Relaxed structures from a DFT study of the gas-phase oxidative addition Mo(CH2CHCH2)Cp(CO) + H2O → MoH(CH2CHCH2)Cp(OH)(CO)

They can include metastable forms and fragments. Learned potentials proposed many of the starting structures.

A free molecule (9 C, 12 H, 1 Mo and 2 O atoms, singlet), relaxed in ωB97X-D3(BJ):
24
pbc="F F F"
Mo 0.331 -0.066 -0.027
C -1.1 1.034 -1.546
H -2.18 1.054 -1.381
H -0.562 1.984 -1.527
C -0.558 -0.086 -2.172
H -1.227 -0.92 -2.409
C 0.856 -0.305 -2.226
H 1.513 0.556 -2.348
H 1.206 -1.239 -2.675
C -0.051 -1.145 1.913
H 0.24 -2.179 2.089
C -1.313 -0.692 1.397
H -2.16 -1.315 1.118
C -1.289 0.739 1.436
H -2.089 1.405 1.124
C -0.047 1.146 1.981
H 0.295 2.177 2.048
C 0.733 0.002 2.258
H 1.735 -0.008 2.68
C 0.199 -2.016 -0.479
O 0.173 -3.135 -0.727
H 1.96 -0.483 0.109
O 1.203 1.755 -0.443
H 2.13 1.738 -0.192

The reactants' complex (9 C, 12 H, 1 Mo and 2 O atoms, singlet), relaxed in ωB97X-D3(BJ):
24
pbc="F F F"
Mo -0.211 0.115 -0.146
C 1.593 1.399 -0.309
H 2.362 1.099 0.414
H 1.5 2.485 -0.419
C 1.471 0.586 -1.489
H 1.273 0.997 -2.484
C 1.524 -0.809 -1.222
H 2.222 -1.167 -0.456
H 1.393 -1.517 -2.055
C -1.298 -1.404 1.283
H -1.832 -2.266 0.883
C 0.062 -1.392 1.679
H 0.742 -2.243 1.664
C 0.389 -0.063 2.063
H 1.356 0.273 2.433
C -0.784 0.746 1.929
H -0.874 1.793 2.211
C -1.842 -0.097 1.443
H -2.88 0.191 1.284
C -1.025 1.708 -0.916
O -1.493 2.692 -1.31
O -1.29 -1.079 -1.783
H -0.618 -1.552 -2.292
H -1.741 -0.494 -2.404
